Relaxed surfaces of Pr3Ni4As4 (Immm)

Miller indices refer to the conventional cell with roughly a = 4.1 Å, b = 4.1 Å, c = 24.2 Å. A slab's termination, or an adsorbate's site, needn't be the most stable one. Unless it was free, the lattice is the bulk crystal's, which may come from another functional.

A (107) slab (16 As, 16 Ni and 12 Pr atoms), relaxed in r2SCAN:
44
Lattice="4.1 0 0 -2.05 18.7863 0 0 0 24.8016" pbc="T T F"
As 0 1.204 8.11
Ni 0 3.523 8.123
As 0 9.961 8.114
As 0 14.656 8.199
Pr 0 6.898 8.287
Ni 2.05 9.22 8.271
As 2.05 4.603 8.482
Pr 2.05 12.378 8.594
Pr 0 17.776 8.608
Ni 2.05 2.139 8.908
Ni 2.05 15.423 8.989
Ni 0 0.586 10.391
Ni 2.05 6.125 10.354
Pr 0 3.73 10.827
As 2.05 17.007 10.759
As 0 11.633 10.888
Pr 2.05 9.231 11.142
As 2.05 1.41 11.324
As 0 6.759 11.256
Pr 0 14.715 11.274
Ni 2.05 12.327 11.689
Ni 0 17.805 11.745
Ni 2.05 2.981 13.113
Ni 2.05 16.29 13.057
Pr 0 0.593 13.528
As 0 8.549 13.546
As 2.05 13.898 13.478
Pr 2.05 6.077 13.66
As 0 3.675 13.914
Pr 0 11.578 13.975
As 0 17.088 14.042
Ni 2.05 9.183 14.448
Ni 0 14.722 14.411
Ni 0 18.671 15.813
Ni 2.05 13.17 15.894
Pr 2.05 2.93 16.207
Pr 2.05 16.319 16.194
As 2.05 10.705 16.32
Ni 2.05 6.088 16.531
Pr 0 8.41 16.515
As 0 0.653 16.602
As 0 5.347 16.687
Ni 0 11.785 16.679
As 0 14.104 16.691

A (107) slab with C added as an adsorbate (32 As, 1 C, 32 Ni and 24 Pr atoms), relaxed in r2SCAN with the first 44 atoms held:
89
Lattice="8.2 0 0 -2.05 18.7863 0 0 0 24.8016" pbc="T T F"
As 0 1.204 6.86
As 4.1 1.204 6.86
Ni 0 3.523 6.873
Ni 4.1 3.523 6.873
As 0 9.961 6.864
As 4.1 9.961 6.864
As 0 14.656 6.949
As 4.1 14.656 6.949
Pr 0 6.898 7.037
Pr 4.1 6.898 7.037
Ni 2.05 9.22 7.021
Ni 6.15 9.22 7.021
As 2.05 4.603 7.232
As 6.15 4.603 7.232
Pr 2.05 12.378 7.344
Pr 6.15 12.378 7.344
Pr 0 17.776 7.358
Pr 4.1 17.776 7.358
Ni 2.05 2.139 7.658
Ni 6.15 2.139 7.658
Ni 2.05 15.423 7.739
Ni 6.15 15.423 7.739
Ni 0 0.586 9.141
Ni 4.1 0.586 9.141
Ni 2.05 6.125 9.104
Ni 6.15 6.125 9.104
As 2.05 17.007 9.509
As 6.15 17.007 9.509
Pr 0 3.73 9.577
Pr 4.1 3.73 9.577
As 0 11.633 9.638
As 4.1 11.633 9.638
Pr 2.05 9.231 9.892
Pr 6.15 9.231 9.892
As 0 6.759 10.006
As 4.1 6.759 10.006
Pr 0 14.715 10.024
Pr 4.1 14.715 10.024
As 2.05 1.41 10.074
As 6.15 1.41 10.074
Ni 2.05 12.327 10.439
Ni 6.15 12.327 10.439
Ni 0 17.805 10.495
Ni 4.1 17.805 10.495
Ni 2.059 16.29 11.81
Ni 6.195 16.321 11.784
Ni 2.054 2.983 11.863
Ni 6.155 2.982 11.865
As 2.013 13.904 12.173
As 6.148 13.921 12.206
Pr 0.001 0.586 12.283
Pr 4.118 0.581 12.29
As -0.003 8.565 12.332
As 4.101 8.568 12.318
Pr 2.049 6.095 12.413
Pr 6.154 6.096 12.416
As 0.005 3.679 12.665
As 4.104 3.674 12.665
Pr -0.047 11.588 12.733
Pr 4.118 11.591 12.714
As 4.121 17.041 12.814
As 0.025 17.09 12.812
Ni 2.056 9.219 13.221
Ni 6.142 9.223 13.247
Ni 4.057 14.62 13.239
Ni 0.008 14.729 13.161
Ni 2.102 13.216 14.544
Ni 5.994 13.365 14.649
Ni 0.019 18.663 14.577
Ni 4.111 18.665 14.574
C 3.949 13.733 14.876
Pr 2.063 2.94 14.953
Pr 6.154 2.94 14.956
Pr 2.128 16.264 14.978
Pr 6.154 16.373 14.974
As 2.057 10.759 15.077
As 6.125 10.779 15.103
As 0.016 0.68 15.349
Ni 2.058 6.123 15.281
Ni 6.155 6.121 15.284
Pr -0.003 8.473 15.294
Pr 4.105 8.45 15.284
As 4.114 0.643 15.363
As 0.007 5.391 15.428
As 4.106 5.379 15.444
Ni 0.008 11.859 15.392
As -0.005 14.146 15.44
Ni 4.051 11.94 15.536
As 4.699 14.11 16.594

A (107) slab with C added as an adsorbate (32 As, 1 C, 32 Ni and 24 Pr atoms), relaxed in r2SCAN with the first 44 atoms held:
89
Lattice="8.2 0 0 -2.05 18.7863 0 0 0 24.8016" pbc="T T F"
As 0 1.204 6.86
As 4.1 1.204 6.86
Ni 0 3.523 6.873
Ni 4.1 3.523 6.873
As 0 9.961 6.864
As 4.1 9.961 6.864
As 0 14.656 6.949
As 4.1 14.656 6.949
Pr 0 6.898 7.037
Pr 4.1 6.898 7.037
Ni 2.05 9.22 7.021
Ni 6.15 9.22 7.021
As 2.05 4.603 7.232
As 6.15 4.603 7.232
Pr 2.05 12.378 7.344
Pr 6.15 12.378 7.344
Pr 0 17.776 7.358
Pr 4.1 17.776 7.358
Ni 2.05 2.139 7.658
Ni 6.15 2.139 7.658
Ni 2.05 15.423 7.739
Ni 6.15 15.423 7.739
Ni 0 0.586 9.141
Ni 4.1 0.586 9.141
Ni 2.05 6.125 9.104
Ni 6.15 6.125 9.104
As 2.05 17.007 9.509
As 6.15 17.007 9.509
Pr 0 3.73 9.577
Pr 4.1 3.73 9.577
As 0 11.633 9.638
As 4.1 11.633 9.638
Pr 2.05 9.231 9.892
Pr 6.15 9.231 9.892
As 0 6.759 10.006
As 4.1 6.759 10.006
Pr 0 14.715 10.024
Pr 4.1 14.715 10.024
As 2.05 1.41 10.074
As 6.15 1.41 10.074
Ni 2.05 12.327 10.439
Ni 6.15 12.327 10.439
Ni 0 17.805 10.495
Ni 4.1 17.805 10.495
Ni 2.057 16.274 11.809
Ni 6.1 16.308 11.824
Ni 2.077 2.969 11.878
Ni 6.173 2.969 11.874
Pr 4.08 0.581 12.244
As 2.049 13.888 12.233
As 6.147 13.901 12.24
Pr -0.016 0.597 12.26
As 0.012 8.551 12.302
As 4.111 8.557 12.299
Pr 2.066 6.073 12.422
Pr 6.165 6.088 12.396
As 4.129 3.64 12.696
As 0.036 3.671 12.662
Pr -0.004 11.58 12.733
Pr 4.11 11.594 12.737
As -0.013 17.04 12.759
As 4.071 17.149 12.811
Ni 4.084 14.79 13.132
Ni 2.062 9.191 13.198
Ni 6.162 9.169 13.224
Ni 0.007 14.707 13.161
Ni 0.089 18.686 14.497
Ni 5.891 0 14.652
Ni 2.049 13.167 14.652
Ni 6.16 13.151 14.676
C 3.913 0.317 14.827
Pr 6.276 3.032 14.944
Pr 6.158 16.307 14.94
Pr 2.152 2.855 14.985
Pr 2.041 16.305 14.957
As 2.06 10.702 15.073
As 6.161 10.702 15.089
As 0.012 0.618 15.305
Ni 2.124 6.067 15.295
Ni 6.227 6.105 15.259
Pr 0.027 8.406 15.27
Pr 4.113 8.414 15.267
As 4.176 5.352 15.424
Ni 0.014 11.775 15.442
Ni 4.105 11.779 15.437
As -0.002 14.1 15.448
As 4.106 14.096 15.408
As 0.079 5.339 15.453
As 4.626 0.825 16.478

A (107) slab with C added as an adsorbate (32 As, 1 C, 32 Ni and 24 Pr atoms), relaxed in r2SCAN with the first 44 atoms held:
89
Lattice="8.2 0 0 -2.05 18.7863 0 0 0 24.8016" pbc="T T F"
As 0 1.204 6.86
As 4.1 1.204 6.86
Ni 0 3.523 6.873
Ni 4.1 3.523 6.873
As 0 9.961 6.864
As 4.1 9.961 6.864
As 0 14.656 6.949
As 4.1 14.656 6.949
Pr 0 6.898 7.037
Pr 4.1 6.898 7.037
Ni 2.05 9.22 7.021
Ni 6.15 9.22 7.021
As 2.05 4.603 7.232
As 6.15 4.603 7.232
Pr 2.05 12.378 7.344
Pr 6.15 12.378 7.344
Pr 0 17.776 7.358
Pr 4.1 17.776 7.358
Ni 2.05 2.139 7.658
Ni 6.15 2.139 7.658
Ni 2.05 15.423 7.739
Ni 6.15 15.423 7.739
Ni 0 0.586 9.141
Ni 4.1 0.586 9.141
Ni 2.05 6.125 9.104
Ni 6.15 6.125 9.104
As 2.05 17.007 9.509
As 6.15 17.007 9.509
Pr 0 3.73 9.577
Pr 4.1 3.73 9.577
As 0 11.633 9.638
As 4.1 11.633 9.638
Pr 2.05 9.231 9.892
Pr 6.15 9.231 9.892
As 0 6.759 10.006
As 4.1 6.759 10.006
Pr 0 14.715 10.024
Pr 4.1 14.715 10.024
As 2.05 1.41 10.074
As 6.15 1.41 10.074
Ni 2.05 12.327 10.439
Ni 6.15 12.327 10.439
Ni 0 17.805 10.495
Ni 4.1 17.805 10.495
Ni 2.048 16.282 11.803
Ni 6.15 16.289 11.801
Ni 2.05 2.984 11.891
Ni 6.15 2.959 11.876
As 2.05 13.894 12.235
As 6.15 13.902 12.217
Pr 0.001 0.598 12.274
Pr 4.098 0.597 12.274
As 0.028 8.551 12.342
As 4.07 8.552 12.343
Pr 6.149 6.07 12.402
Pr 2.05 6.073 12.454
As -0.008 3.692 12.676
As 4.108 3.691 12.676
Pr -0.011 11.575 12.731
Pr 4.11 11.576 12.731
As -0.001 17.084 12.785
As 4.1 17.087 12.782
Ni 2.049 9.249 13.206
Ni -0.01 14.722 13.157
Ni 4.11 14.729 13.155
Ni 6.149 9.023 13.37
C 6.149 7.693 14.611
Ni 6.149 13.204 14.632
Ni 0 18.645 14.563
Ni 4.099 18.65 14.557
Ni 2.049 13.169 14.655
Pr 2.049 16.32 14.927
Pr 6.15 16.324 14.934
Pr 2.05 2.863 14.967
Pr 6.149 2.908 14.997
As 6.149 10.803 15.042
As 2.049 10.767 15.076
Ni 6.149 6.106 15.333
As -0.005 0.624 15.353
As 4.104 0.625 15.354
Pr 0.128 8.412 15.417
Pr 3.97 8.412 15.418
As 0.011 14.108 15.441
As 4.087 14.108 15.439
Ni 2.049 5.986 15.455
Ni -0.012 11.8 15.458
Ni 4.11 11.801 15.459
As 0 5.21 15.592
As 4.098 5.21 15.593

A (107) slab (32 As, 32 Ni and 24 Pr atoms), relaxed in r2SCAN with the first 44 atoms held:
88
Lattice="8.2 0 0 -2.05 18.7863 0 0 0 24.8016" pbc="T T F"
As 0 1.204 6.86
As 4.1 1.204 6.86
Ni 0 3.523 6.873
Ni 4.1 3.523 6.873
As 0 9.961 6.864
As 4.1 9.961 6.864
As 0 14.656 6.949
As 4.1 14.656 6.949
Pr 0 6.898 7.037
Pr 4.1 6.898 7.037
Ni 2.05 9.22 7.021
Ni 6.15 9.22 7.021
As 2.05 4.603 7.232
As 6.15 4.603 7.232
Pr 2.05 12.378 7.344
Pr 6.15 12.378 7.344
Pr 0 17.776 7.358
Pr 4.1 17.776 7.358
Ni 2.05 2.139 7.658
Ni 6.15 2.139 7.658
Ni 2.05 15.423 7.739
Ni 6.15 15.423 7.739
Ni 0 0.586 9.141
Ni 4.1 0.586 9.141
Ni 2.05 6.125 9.104
Ni 6.15 6.125 9.104
As 2.05 17.007 9.509
As 6.15 17.007 9.509
Pr 0 3.73 9.577
Pr 4.1 3.73 9.577
As 0 11.633 9.638
As 4.1 11.633 9.638
Pr 2.05 9.231 9.892
Pr 6.15 9.231 9.892
As 0 6.759 10.006
As 4.1 6.759 10.006
Pr 0 14.715 10.024
Pr 4.1 14.715 10.024
As 2.05 1.41 10.074
As 6.15 1.41 10.074
Ni 2.05 12.327 10.439
Ni 6.15 12.327 10.439
Ni 0 17.805 10.495
Ni 4.1 17.805 10.495
Ni 2.05 16.292 11.805
Ni 6.149 16.293 11.805
Ni 2.049 2.981 11.862
Ni 6.15 2.982 11.862
As 2.049 13.901 12.224
As 6.149 13.902 12.226
Pr 0 0.594 12.279
Pr 4.1 0.594 12.278
As -0.001 8.55 12.301
As 4.101 8.549 12.304
Pr 2.05 6.081 12.411
Pr 6.149 6.082 12.412
As -0.001 3.678 12.662
As 4.099 3.678 12.663
Pr -0.001 11.575 12.721
Pr 4.101 11.575 12.721
As -0.001 17.083 12.793
As 4.099 17.084 12.793
Ni 2.05 9.188 13.202
Ni 6.151 9.192 13.206
Ni 0.001 14.708 13.177
Ni 4.096 14.71 13.175
Ni 2.049 13.199 14.632
Ni 6.151 13.195 14.638
Ni -0.002 18.675 14.56
Ni 4.099 18.675 14.56
Pr 2.05 2.939 14.954
Pr 6.147 2.939 14.954
Pr 2.049 16.332 14.952
Pr 6.149 16.334 14.951
As 2.05 10.716 15.068
As 6.151 10.72 15.073
Ni 2.049 6.099 15.284
Ni 6.149 6.097 15.286
Pr 0 8.424 15.27
Pr 4.102 8.426 15.274
As -0.001 0.66 15.354
As 4.099 0.658 15.353
As -0.001 5.358 15.433
Ni 0.004 11.804 15.422
Ni 4.099 11.803 15.422
As 4.099 5.363 15.459
As -0.002 14.12 15.459
As 4.102 14.119 15.456

A (107) slab with CH3 added as an adsorbate (32 As, 1 C, 3 H, 32 Ni and 24 Pr atoms), relaxed in r2SCAN with the first 44 atoms held:
92
Lattice="8.2 0 0 -2.05 18.7863 0 0 0 24.8016" pbc="T T F"
As 0 1.204 6.86
As 4.1 1.204 6.86
Ni 0 3.523 6.873
Ni 4.1 3.523 6.873
As 0 9.961 6.864
As 4.1 9.961 6.864
As 0 14.656 6.949
As 4.1 14.656 6.949
Pr 0 6.898 7.037
Pr 4.1 6.898 7.037
Ni 2.05 9.22 7.021
Ni 6.15 9.22 7.021
As 2.05 4.603 7.232
As 6.15 4.603 7.232
Pr 2.05 12.378 7.344
Pr 6.15 12.378 7.344
Pr 0 17.776 7.358
Pr 4.1 17.776 7.358
Ni 2.05 2.139 7.658
Ni 6.15 2.139 7.658
Ni 2.05 15.423 7.739
Ni 6.15 15.423 7.739
Ni 0 0.586 9.141
Ni 4.1 0.586 9.141
Ni 2.05 6.125 9.104
Ni 6.15 6.125 9.104
As 2.05 17.007 9.509
As 6.15 17.007 9.509
Pr 0 3.73 9.577
Pr 4.1 3.73 9.577
As 0 11.633 9.638
As 4.1 11.633 9.638
Pr 2.05 9.231 9.892
Pr 6.15 9.231 9.892
As 0 6.759 10.006
As 4.1 6.759 10.006
Pr 0 14.715 10.024
Pr 4.1 14.715 10.024
As 2.05 1.41 10.074
As 6.15 1.41 10.074
Ni 2.05 12.327 10.439
Ni 6.15 12.327 10.439
Ni 0 17.805 10.495
Ni 4.1 17.805 10.495
Ni 2.052 16.277 11.803
Ni 6.148 16.279 11.803
Ni 2.05 2.987 11.865
Ni 6.15 2.975 11.882
As 2.052 13.889 12.229
As 6.15 13.891 12.229
Pr 0.002 0.575 12.272
Pr 4.098 0.575 12.272
As 0.005 8.539 12.289
As 4.091 8.538 12.292
Pr 2.049 6.079 12.423
Pr 6.15 6.082 12.399
As 0.001 3.669 12.671
As 4.098 3.668 12.671
Pr -0.007 11.57 12.717
Pr 4.108 11.568 12.716
As 0 17.068 12.787
As 4.1 17.074 12.788
Ni 2.049 9.201 13.15
Ni 6.148 9.174 13.142
Ni 0 14.703 13.164
Ni 4.103 14.706 13.166
Ni 2.05 13.135 14.648
Ni 6.15 13.134 14.634
Ni 0 18.629 14.563
Ni 4.1 18.635 14.565
Pr 2.05 16.28 14.933
Pr 6.15 16.278 14.933
Pr 2.049 2.88 14.954
Pr 6.151 2.87 14.952
As 6.149 10.646 15.035
As 2.052 10.706 15.012
As 0.014 5.245 15.191
As 4.088 5.244 15.178
Ni 6.152 6.045 15.182
As 0.002 0.61 15.35
Pr 0.049 8.344 15.283
Pr 4.055 8.34 15.286
As 4.098 0.611 15.351
Ni -0.014 11.741 15.43
Ni 4.114 11.744 15.429
As 0.001 14.061 15.436
As 4.1 14.063 15.438
Ni 2.052 6.17 15.49
C 2.053 7.363 17.133
H 1.196 7.958 17.509
H 2.912 7.956 17.514
H 2.051 6.481 17.787
